Relaxed structures from a DFT study of F on S's site beside a vacancy of S in the same plane in free-standing monolayer 2H-MoS2

They can include metastable forms and reference structures, such as a clean host or a free molecule. Learned potentials proposed many of the starting structures, and made any amorphous part.

A slab (FMo36S70, charge -2, net moment 1 μB), relaxed in HSE06:
107
Lattice="18.902 0 0 -9.451 16.3696 0 0 0 19" pbc="T T F"
S 1.636 4.621 7.834
S 0.009 1.803 7.937
S 3.214 1.787 7.909
S -1.603 4.506 7.894
S -0.003 7.308 7.933
S 6.332 1.812 8.012
S 9.46 1.817 8.045
S 12.602 1.814 8.033
S 15.78 1.831 7.991
S 11.025 4.547 8.046
S 14.15 4.536 7.975
S 4.75 4.561 8
S 7.888 4.551 8.048
S -3.164 7.294 7.962
S 3.166 7.304 8.008
S 12.596 7.278 8.045
S -4.732 10.012 8.045
S -1.578 10.026 8.018
S 1.58 10.021 8.028
S -3.152 12.738 8.046
S 0.005 12.743 8.046
S -7.914 15.445 8.031
S -4.724 15.448 8.027
S -1.566 15.459 8.042
S 4.735 15.464 8.047
S 7.89 15.451 8.041
S 6.309 7.286 8.053
S 9.453 7.278 8.067
S 4.731 10.015 8.06
S 7.878 10.007 8.077
S 11.024 10.006 8.071
S -6.31 12.732 8.062
S 3.157 12.74 8.06
S 6.304 12.734 8.07
S 9.449 12.727 8.072
S 1.582 15.462 8.052
Mo 1.605 2.817 9.315
Mo -3.133 5.441 9.444
Mo 0.007 5.404 9.373
Mo 3.128 0.006 9.54
Mo 4.731 2.724 9.519
Mo -1.529 2.752 9.467
Mo 3.132 5.46 9.512
Mo -1.578 8.169 9.519
Mo 1.563 8.174 9.536
Mo 6.299 0.005 9.573
Mo 9.454 0.002 9.594
Mo 12.611 0.008 9.593
Mo 15.775 0.021 9.571
Mo 18.885 0.022 9.561
Mo 7.878 2.725 9.586
Mo 11.035 2.727 9.59
Mo 14.195 2.741 9.55
Mo 6.298 5.455 9.582
Mo 9.458 5.452 9.604
Mo 12.618 5.451 9.574
Mo -4.711 8.176 9.568
Mo 4.72 8.185 9.59
Mo 7.876 8.183 9.615
Mo 11.033 8.182 9.609
Mo -6.296 10.914 9.609
Mo -3.148 10.915 9.584
Mo -0.001 10.913 9.578
Mo 3.145 10.914 9.599
Mo 6.299 10.917 9.618
Mo 9.453 10.914 9.624
Mo -4.726 13.647 9.593
Mo -1.575 13.645 9.593
Mo 1.577 13.646 9.601
Mo 7.878 13.648 9.613
Mo -7.882 13.653 9.609
Mo 4.73 13.654 9.609
F -0.227 1.679 10.869
S 3.047 1.883 10.995
S 1.444 4.477 11.01
S -0.041 7.144 11.015
S 6.271 1.827 11.111
S 9.454 1.822 11.138
S 12.635 1.837 11.122
S 15.842 1.925 11.076
S 4.679 4.531 11.082
S 7.866 4.54 11.137
S 11.054 4.543 11.138
S 14.278 4.553 11.081
S -3.092 7.191 11.067
S 3.11 7.244 11.096
S 6.283 7.261 11.144
S 12.635 7.26 11.13
S -4.704 9.982 11.135
S -1.57 9.964 11.103
S 1.555 9.967 11.119
S -6.296 12.744 11.15
S -3.149 12.732 11.139
S -0.003 12.724 11.138
S 3.148 12.735 11.15
S -7.888 15.517 11.117
S -4.75 15.491 11.112
S -1.584 15.468 11.133
S 1.582 15.47 11.143
S 4.751 15.496 11.139
S 7.883 15.495 11.131
S 9.458 7.266 11.156
S 4.71 9.994 11.15
S 7.873 10.001 11.166
S 11.039 9.999 11.162
S 6.299 12.743 11.16
S 9.454 12.744 11.165

A slab (FMo36S70, charge -2, net moment 3 μB), relaxed in HSE06:
107
Lattice="18.902 0 0 -9.451 16.3696 0 0 0 19" pbc="T T F"
S 0.017 1.797 7.913
S 15.756 1.842 7.937
S -1.594 4.534 7.859
S 1.621 4.528 7.917
S 14.145 4.539 7.948
S -3.162 7.3 7.924
S 0.006 7.306 7.91
S -7.817 15.411 7.906
S 7.828 15.414 7.912
S 3.147 1.847 7.991
S 6.298 1.828 8.038
S 9.443 1.824 8.042
S 12.59 1.821 8.012
S 4.734 4.546 8.026
S 11.015 4.545 8.03
S 3.157 7.272 8.004
S 6.299 7.266 8.04
S 9.445 7.265 8.04
S 12.594 7.271 8.01
S -4.724 10.005 7.997
S -1.574 10.029 7.979
S 1.579 10.017 7.999
S 4.72 9.999 8.026
S 7.869 9.99 8.028
S 11.026 9.991 8.017
S -6.279 12.712 7.992
S -3.143 12.744 8.006
S 0.002 12.749 8.016
S 3.146 12.738 8.023
S 6.28 12.714 8.006
S 9.449 12.711 7.992
S -4.71 15.469 8.006
S -1.572 15.473 8.031
S 1.57 15.469 8.03
S 4.716 15.468 8.005
S 7.872 4.545 8.05
Mo -1.544 2.769 9.411
Mo -0.007 5.431 9.372
Mo -3.132 5.455 9.412
Mo 9.456 16.293 9.363
Mo 3.135 0.012 9.52
Mo 15.774 0.027 9.508
Mo 14.196 2.743 9.522
Mo 1.532 2.754 9.487
Mo 3.129 5.449 9.539
Mo 12.616 5.452 9.548
Mo -4.71 8.177 9.528
Mo -1.578 8.179 9.485
Mo 1.559 8.177 9.518
Mo -3.147 10.916 9.541
Mo -0.003 10.917 9.544
Mo -7.861 13.635 9.514
Mo -4.725 13.643 9.549
Mo 7.866 13.642 9.521
Mo 6.296 0.004 9.573
Mo 9.45 0.004 9.584
Mo 12.606 0.009 9.564
Mo 4.705 2.73 9.572
Mo 7.869 2.728 9.594
Mo 11.03 2.73 9.577
Mo 6.29 5.452 9.591
Mo 9.453 5.453 9.592
Mo 4.715 8.18 9.571
Mo 7.871 8.18 9.586
Mo 11.032 8.18 9.57
Mo -6.292 10.908 9.553
Mo 3.143 10.913 9.565
Mo 6.295 10.912 9.57
Mo 9.452 10.909 9.558
Mo -1.576 13.647 9.566
Mo 1.574 13.648 9.572
Mo 4.728 13.649 9.56
F -0.045 2.193 10.82
S 15.856 1.912 11.03
S 1.451 4.544 11.033
S -3.095 7.202 11.033
S -0.053 7.176 11.005
S -7.926 15.499 11.024
S 7.921 15.521 11.023
S 3.065 1.828 11.067
S 6.276 1.817 11.128
S 9.457 1.821 11.133
S 12.641 1.835 11.098
S 4.681 4.545 11.119
S 7.871 4.546 11.141
S 11.058 4.548 11.122
S 14.282 4.557 11.051
S 3.108 7.264 11.088
S 6.284 7.276 11.131
S 9.46 7.278 11.13
S 12.634 7.268 11.095
S -4.707 9.985 11.09
S -1.575 9.973 11.067
S 1.553 9.979 11.091
S 4.713 10.003 11.116
S 7.877 10.013 11.118
S 11.035 10.008 11.107
S -6.305 12.738 11.089
S -3.157 12.727 11.1
S -0.004 12.724 11.108
S 3.154 12.737 11.113
S 6.312 12.751 11.1
S 9.455 12.754 11.073
S -4.758 15.469 11.092
S -1.583 15.458 11.123
S 1.587 15.466 11.121
S 4.765 15.495 11.088

A slab (FMo36S70, charge -1, net moment 2 μB), relaxed in HSE06:
107
Lattice="18.902 0 0 -9.451 16.3696 0 0 0 19" pbc="T T F"
S 1.621 4.53 7.914
S 14.144 4.545 7.936
S -1.591 4.554 7.868
S -3.161 7.287 7.93
S 0.009 7.295 7.916
S -7.826 15.417 7.912
S 7.829 15.42 7.924
S -0.029 1.817 7.954
S 3.136 1.847 7.994
S 6.294 1.827 8.031
S 9.446 1.822 8.033
S 12.6 1.82 8.008
S 15.796 1.862 7.963
S 4.734 4.545 8.021
S 7.872 4.545 8.04
S 11.014 4.545 8.021
S 3.161 7.273 8
S 6.302 7.268 8.032
S 9.445 7.267 8.031
S 12.592 7.271 8.003
S -4.724 10 7.995
S -1.572 10.015 7.983
S 1.582 10.013 7.998
S 4.724 10.001 8.023
S 7.87 9.993 8.025
S 11.025 9.993 8.014
S -6.283 12.712 7.992
S -3.143 12.737 8.006
S 0.005 12.742 8.015
S 3.153 12.74 8.022
S 6.285 12.719 8.009
S 9.447 12.715 7.995
S -4.715 15.467 8.005
S -1.572 15.468 8.025
S 1.577 15.467 8.026
S 4.733 15.477 8.013
Mo 0.009 5.409 9.383
Mo 15.751 5.421 9.416
Mo 9.452 16.293 9.381
Mo 3.131 0.012 9.522
Mo 15.787 0.04 9.527
Mo 14.209 2.747 9.519
Mo -1.553 2.842 9.464
Mo 1.525 2.757 9.499
Mo 3.133 5.45 9.539
Mo 12.613 5.45 9.544
Mo -4.715 8.17 9.526
Mo -1.576 8.161 9.491
Mo 1.566 8.172 9.519
Mo -3.147 10.907 9.541
Mo 0 10.908 9.545
Mo -7.864 13.636 9.518
Mo -4.726 13.64 9.547
Mo 7.867 13.644 9.529
Mo 6.295 0.003 9.568
Mo 9.453 0.003 9.576
Mo 12.613 0.011 9.562
Mo 4.701 2.731 9.569
Mo 7.869 2.728 9.584
Mo 11.034 2.732 9.568
Mo 6.292 5.453 9.583
Mo 9.453 5.453 9.582
Mo 4.719 8.18 9.567
Mo 7.873 8.181 9.579
Mo 11.03 8.179 9.565
Mo -6.293 10.905 9.551
Mo 3.147 10.913 9.564
Mo 6.297 10.913 9.57
Mo 9.452 10.909 9.558
Mo -1.575 13.642 9.563
Mo 1.578 13.646 9.569
Mo 4.734 13.653 9.563
F -0.069 2.236 10.825
S 15.849 1.929 11.05
S 1.474 4.54 11.042
S -3.108 7.188 11.024
S -0.039 7.17 11.005
S -7.922 15.496 11.034
S 7.925 15.518 11.042
S 3.066 1.826 11.07
S 6.277 1.818 11.12
S 9.459 1.822 11.123
S 12.644 1.839 11.092
S 4.688 4.547 11.115
S 7.872 4.546 11.132
S 11.054 4.548 11.115
S 14.265 4.547 11.059
S 3.118 7.266 11.088
S 6.289 7.276 11.125
S 9.459 7.276 11.123
S 12.628 7.266 11.093
S -4.709 9.98 11.088
S -1.574 9.963 11.069
S 1.559 9.977 11.091
S 4.717 10.002 11.115
S 7.879 10.011 11.117
S 11.035 10.005 11.105
S -6.305 12.735 11.089
S -3.155 12.722 11.098
S -0.002 12.72 11.105
S 3.157 12.737 11.112
S 6.312 12.749 11.105
S 9.456 12.751 11.077
S -4.756 15.467 11.089
S -1.581 15.458 11.116
S 1.589 15.467 11.116
S 4.766 15.498 11.094

A slab (FMo36S70, charge +1), relaxed in rev-vdW-DF2:
107
Lattice="19.0201 0 0 -9.5101 16.4719 0 0 0 19" pbc="T T F"
S -1.616 4.574 7.835
S -0.022 1.816 7.872
S 3.174 1.856 7.942
S 15.879 1.858 7.909
S 1.591 4.581 7.912
S 14.261 4.601 7.935
S -3.197 7.307 7.927
S 0.016 7.301 7.918
S 6.34 1.846 7.997
S 9.513 1.842 8.005
S 12.687 1.843 7.984
S 4.75 4.59 8.006
S 7.92 4.586 8.021
S 11.09 4.587 8.005
S 3.177 7.31 8.003
S 6.338 7.32 8.028
S 9.501 7.322 8.025
S 12.665 7.323 7.996
S -4.766 10.062 7.987
S -1.584 10.069 7.967
S 1.596 10.059 7.993
S 4.759 10.059 8.022
S 7.921 10.059 8.027
S 11.085 10.06 8.014
S -6.349 12.803 7.994
S -3.172 12.813 7.986
S 0.009 12.815 7.993
S 3.183 12.812 8.01
S 6.345 12.804 8.014
S 9.504 12.797 8.007
S -7.947 15.534 7.952
S 7.94 15.535 7.961
S -4.756 15.559 7.975
S -1.58 15.565 7.994
S 1.597 15.565 8
S 4.775 15.565 7.99
Mo -1.567 2.813 9.402
Mo -0.069 5.435 9.427
Mo -0.004 0.017 9.484
Mo 3.139 0.018 9.513
Mo 15.898 0.042 9.522
Mo 1.54 2.742 9.454
Mo 14.315 2.774 9.512
Mo -3.123 5.463 9.453
Mo -1.587 8.194 9.493
Mo 1.57 8.207 9.544
Mo 14.271 8.22 9.545
Mo -3.171 10.971 9.546
Mo 0 10.969 9.549
Mo 6.331 0.008 9.554
Mo 9.517 0.008 9.566
Mo 12.705 0.018 9.557
Mo 4.734 2.751 9.558
Mo 7.922 2.75 9.577
Mo 11.111 2.756 9.566
Mo 3.13 5.474 9.561
Mo 6.327 5.489 9.592
Mo 9.513 5.491 9.589
Mo 12.698 5.493 9.557
Mo 4.745 8.226 9.59
Mo 7.921 8.233 9.599
Mo 11.096 8.233 9.584
Mo 3.168 10.976 9.578
Mo 6.34 10.981 9.593
Mo 9.509 10.979 9.588
Mo 12.68 10.977 9.569
Mo -4.764 13.73 9.551
Mo -1.586 13.728 9.555
Mo 1.593 13.732 9.567
Mo 4.77 13.742 9.573
Mo 7.931 13.736 9.572
Mo 11.089 13.733 9.561
F -0.025 1.882 10.699
S 15.976 1.952 11.05
S 1.428 4.507 11.046
S 3.089 1.849 11.072
S 6.319 1.831 11.129
S 9.523 1.835 11.136
S 12.736 1.859 11.108
S 4.713 4.566 11.14
S 11.124 4.576 11.141
S 14.366 4.581 11.076
S -3.121 7.242 11.062
S -0.058 7.212 11.051
S 3.133 7.297 11.135
S 12.702 7.314 11.134
S -4.74 10.048 11.122
S -1.586 10.018 11.091
S 1.565 10.038 11.124
S -6.34 12.819 11.128
S -3.174 12.806 11.116
S -0.002 12.803 11.122
S 3.176 12.821 11.139
S 6.346 12.828 11.149
S 9.515 12.823 11.144
S -7.955 15.604 11.088
S -4.789 15.576 11.103
S -1.591 15.56 11.123
S 1.604 15.571 11.128
S 4.804 15.605 11.115
S 7.959 15.613 11.098
S 7.921 4.571 11.155
S 6.327 7.315 11.165
S 9.516 7.318 11.161
S 4.744 10.063 11.156
S 7.924 10.069 11.164
S 11.104 10.066 11.151

A slab (FMo36S70, net moment 1 μB), relaxed in rev-vdW-DF2:
107
Lattice="19.0201 0 0 -9.5101 16.4719 0 0 0 19" pbc="T T F"
S -1.6 4.563 7.833
S -0.019 1.836 7.879
S 15.855 1.84 7.899
S 3.175 1.853 7.943
S 1.623 4.582 7.888
S 14.266 4.594 7.947
S -3.188 7.294 7.94
S 0.015 7.33 7.898
S 6.342 1.841 8.001
S 9.507 1.838 8.01
S 12.673 1.835 7.983
S 4.763 4.587 8
S 7.928 4.583 8.026
S 11.096 4.584 8.012
S 3.185 7.318 7.992
S 6.346 7.321 8.028
S 9.51 7.32 8.033
S 12.674 7.319 8.009
S -4.763 10.057 7.999
S -1.588 10.072 7.97
S 1.595 10.071 7.988
S 4.763 10.065 8.021
S 7.927 10.061 8.034
S 11.091 10.059 8.026
S -6.349 12.804 8.007
S -3.176 12.814 7.996
S 0.003 12.818 7.996
S 3.179 12.814 8.01
S 6.346 12.808 8.018
S 9.507 12.8 8.017
S -7.95 15.542 7.963
S 7.938 15.541 7.968
S -4.76 15.559 7.986
S -1.586 15.563 8.001
S 1.587 15.561 8.002
S 4.765 15.559 7.991
Mo 1.546 2.775 9.434
Mo 17.388 2.792 9.403
Mo -0.025 5.455 9.382
Mo -0.01 0.03 9.488
Mo 3.137 0.02 9.522
Mo 15.883 0.036 9.524
Mo 14.298 2.756 9.514
Mo -3.105 5.432 9.466
Mo 3.143 5.479 9.544
Mo -1.583 8.199 9.494
Mo 1.573 8.217 9.53
Mo -0.001 10.972 9.55
Mo 6.329 0.008 9.562
Mo 9.511 0.004 9.571
Mo 12.695 0.012 9.558
Mo 7.921 2.747 9.582
Mo 11.105 2.749 9.57
Mo 4.737 2.75 9.555
Mo 6.332 5.489 9.591
Mo 9.518 5.488 9.595
Mo 12.705 5.487 9.565
Mo -4.741 8.213 9.554
Mo 4.749 8.23 9.584
Mo 7.925 8.233 9.603
Mo 11.103 8.23 9.594
Mo -6.336 10.976 9.581
Mo -3.169 10.973 9.554
Mo 3.167 10.979 9.576
Mo 6.342 10.984 9.595
Mo 9.512 10.981 9.597
Mo -7.932 13.738 9.571
Mo -4.764 13.732 9.563
Mo -1.589 13.728 9.563
Mo 1.588 13.73 9.569
Mo 4.765 13.74 9.575
Mo 7.93 13.74 9.577
F -0.072 1.881 10.699
S 1.438 4.53 11.044
S -0.047 7.206 11.037
S 6.315 1.832 11.134
S 9.517 1.831 11.141
S 12.722 1.849 11.111
S 3.076 1.865 11.064
S 15.94 1.938 11.073
S 4.714 4.568 11.134
S 11.128 4.57 11.146
S 14.373 4.56 11.087
S -3.105 7.225 11.068
S 3.132 7.299 11.12
S 12.712 7.306 11.142
S -4.734 10.043 11.131
S -1.583 10.018 11.094
S 1.565 10.036 11.119
S -6.341 12.822 11.138
S -3.174 12.806 11.125
S -0.004 12.801 11.125
S 3.172 12.819 11.139
S -7.963 15.614 11.095
S -4.792 15.58 11.112
S -1.594 15.559 11.13
S 1.598 15.566 11.131
S 4.794 15.599 11.118
S 7.953 15.62 11.1
S 7.922 4.57 11.158
S 6.326 7.315 11.162
S 9.519 7.315 11.167
S 4.743 10.063 11.153
S 7.925 10.069 11.167
S 11.107 10.065 11.159
S 6.344 12.831 11.15
S 9.513 12.828 11.15

A slab (FMo36S70, charge -1, net moment 2 μB), relaxed in rev-vdW-DF2:
107
Lattice="19.0201 0 0 -9.5101 16.4719 0 0 0 19" pbc="T T F"
S -1.62 4.561 7.835
S 0 1.816 7.87
S 3.195 1.837 7.92
S 15.876 1.856 7.925
S 1.627 4.591 7.863
S 14.237 4.58 7.927
S -3.192 7.337 7.91
S 0.002 7.317 7.906
S 6.354 1.835 7.991
S 9.514 1.835 8.009
S 12.684 1.836 7.987
S 4.761 4.585 7.992
S 7.925 4.58 8.021
S 11.086 4.579 8.005
S 3.177 7.317 7.992
S 6.339 7.321 8.026
S 9.502 7.321 8.027
S 12.666 7.325 7.994
S -4.765 10.074 7.989
S -1.585 10.079 7.967
S 1.592 10.067 7.991
S 4.757 10.064 8.025
S 7.921 10.063 8.033
S 11.087 10.066 8.019
S -6.347 12.81 8.003
S -3.17 12.819 7.992
S 0.009 12.82 7.999
S 3.18 12.815 8.017
S 6.344 12.811 8.023
S 9.505 12.803 8.016
S -7.948 15.54 7.965
S 7.942 15.548 7.977
S -4.751 15.556 7.98
S -1.576 15.562 8
S 1.595 15.563 8.008
S 4.771 15.566 7.998
Mo -1.537 2.795 9.408
Mo 1.558 2.781 9.393
Mo -0.018 5.403 9.382
Mo -3.153 5.484 9.417
Mo 0.002 0.027 9.503
Mo 3.147 0.012 9.516
Mo 15.89 0.038 9.53
Mo 4.748 2.743 9.537
Mo 14.297 2.772 9.516
Mo 3.138 5.47 9.535
Mo 12.694 5.49 9.549
Mo -4.746 8.228 9.536
Mo -1.595 8.208 9.49
Mo 1.566 8.21 9.528
Mo -3.169 10.98 9.549
Mo 6.336 0.006 9.556
Mo 9.516 0.005 9.573
Mo 12.699 0.016 9.565
Mo 7.924 2.744 9.577
Mo 11.107 2.749 9.569
Mo 6.329 5.486 9.585
Mo 9.513 5.487 9.589
Mo 4.742 8.225 9.584
Mo 7.92 8.232 9.599
Mo 11.097 8.234 9.582
Mo -6.338 10.982 9.573
Mo -0.002 10.976 9.551
Mo 3.163 10.977 9.58
Mo 6.338 10.984 9.597
Mo 9.51 10.983 9.593
Mo -7.929 13.737 9.57
Mo -4.758 13.733 9.559
Mo -1.584 13.729 9.563
Mo 1.59 13.732 9.575
Mo 4.766 13.744 9.582
Mo 7.933 13.741 9.58
F -0.043 1.796 10.777
S 3.075 1.867 11.039
S -0.059 7.18 11.019
S 6.317 1.83 11.128
S 9.52 1.833 11.141
S 12.73 1.857 11.113
S 15.981 1.957 11.052
S 1.431 4.497 11.055
S 4.71 4.558 11.122
S 11.126 4.574 11.139
S 14.369 4.588 11.073
S -3.122 7.24 11.058
S 3.122 7.288 11.118
S 12.71 7.311 11.123
S -4.736 10.048 11.122
S -1.585 10.021 11.091
S 1.559 10.029 11.12
S -6.337 12.822 11.134
S -3.171 12.808 11.124
S -0.003 12.802 11.129
S 3.172 12.818 11.144
S -7.945 15.608 11.099
S -4.783 15.58 11.107
S -1.591 15.56 11.13
S 1.601 15.569 11.137
S 4.798 15.605 11.125
S 7.953 15.616 11.107
S 7.919 4.568 11.151
S 6.322 7.31 11.159
S 9.518 7.316 11.158
S 4.739 10.059 11.154
S 7.923 10.068 11.165
S 11.107 10.066 11.151
S 6.345 12.831 11.153
S 9.516 12.827 11.15

A slab (FMo36S70, charge -2, net moment 3 μB), relaxed in rev-vdW-DF2:
107
Lattice="19.0201 0 0 -9.5101 16.4719 0 0 0 19" pbc="T T F"
S -1.602 4.564 7.843
S 0.004 1.817 7.887
S 15.872 1.856 7.919
S 1.622 4.567 7.895
S 14.246 4.575 7.929
S -3.184 7.338 7.903
S 0.006 7.333 7.897
S -7.889 15.513 7.895
S 7.901 15.523 7.905
S 6.334 1.84 8.01
S 9.505 1.836 8.016
S 12.68 1.835 7.987
S 3.157 1.861 7.965
S 4.757 4.575 8.006
S 7.921 4.574 8.028
S 11.089 4.574 8.007
S 3.175 7.314 7.986
S 6.337 7.31 8.021
S 9.504 7.311 8.02
S 12.674 7.316 7.988
S -4.755 10.066 7.974
S -1.582 10.086 7.954
S 1.589 10.072 7.978
S 4.751 10.06 8.008
S 7.918 10.052 8.011
S 11.095 10.054 7.997
S -6.326 12.794 7.972
S -3.163 12.822 7.98
S 0.005 12.826 7.99
S 3.17 12.816 8.001
S 6.328 12.797 7.988
S 9.508 12.791 7.975
S -4.743 15.565 7.976
S -1.581 15.569 8.002
S 1.586 15.566 8.003
S 4.758 15.566 7.982
Mo -1.548 2.792 9.42
Mo -0.013 5.446 9.387
Mo -3.141 5.492 9.417
Mo 9.526 16.429 9.382
Mo 3.147 0.005 9.509
Mo 15.884 0.031 9.508
Mo 1.519 2.776 9.472
Mo 14.3 2.763 9.516
Mo 3.144 5.479 9.542
Mo 12.701 5.485 9.546
Mo -4.738 8.227 9.527
Mo -1.591 8.221 9.481
Mo 1.566 8.222 9.521
Mo -3.165 10.983 9.536
Mo -0.003 10.983 9.54
Mo -7.916 13.724 9.519
Mo -4.755 13.73 9.543
Mo 7.922 13.731 9.526
Mo 6.334 0.003 9.565
Mo 9.512 0.003 9.576
Mo 12.692 0.01 9.558
Mo 4.73 2.745 9.567
Mo 7.917 2.742 9.588
Mo 11.104 2.745 9.571
Mo 6.327 5.483 9.591
Mo 9.514 5.484 9.589
Mo 4.742 8.229 9.573
Mo 7.921 8.23 9.587
Mo 11.102 8.23 9.569
Mo -6.331 10.977 9.552
Mo 3.162 10.98 9.565
Mo 6.335 10.981 9.572
Mo 9.512 10.977 9.561
Mo -1.585 13.731 9.558
Mo 1.587 13.733 9.566
Mo 4.762 13.738 9.558
F -0.066 2.185 10.867
S -0.059 7.211 11.027
S 7.98 15.629 11.049
S 3.064 1.838 11.075
S 6.311 1.825 11.142
S 9.519 1.83 11.146
S 12.73 1.849 11.11
S 15.967 1.927 11.053
S 1.453 4.557 11.067
S 4.708 4.567 11.138
S 11.131 4.572 11.139
S 14.382 4.584 11.069
S -3.113 7.246 11.055
S 3.124 7.306 11.112
S 9.521 7.32 11.149
S 12.715 7.312 11.114
S -4.734 10.05 11.108
S -1.585 10.031 11.081
S 1.56 10.04 11.11
S 4.741 10.065 11.137
S 7.927 10.074 11.14
S 11.106 10.069 11.128
S -6.343 12.821 11.108
S -3.175 12.807 11.113
S -0.003 12.804 11.122
S 3.175 12.818 11.129
S 6.352 12.834 11.123
S 9.515 12.833 11.099
S -7.972 15.605 11.053
S -4.791 15.568 11.102
S -1.592 15.555 11.134
S 1.601 15.564 11.134
S 4.8 15.595 11.105
S 7.92 4.571 11.157
S 6.323 7.318 11.152
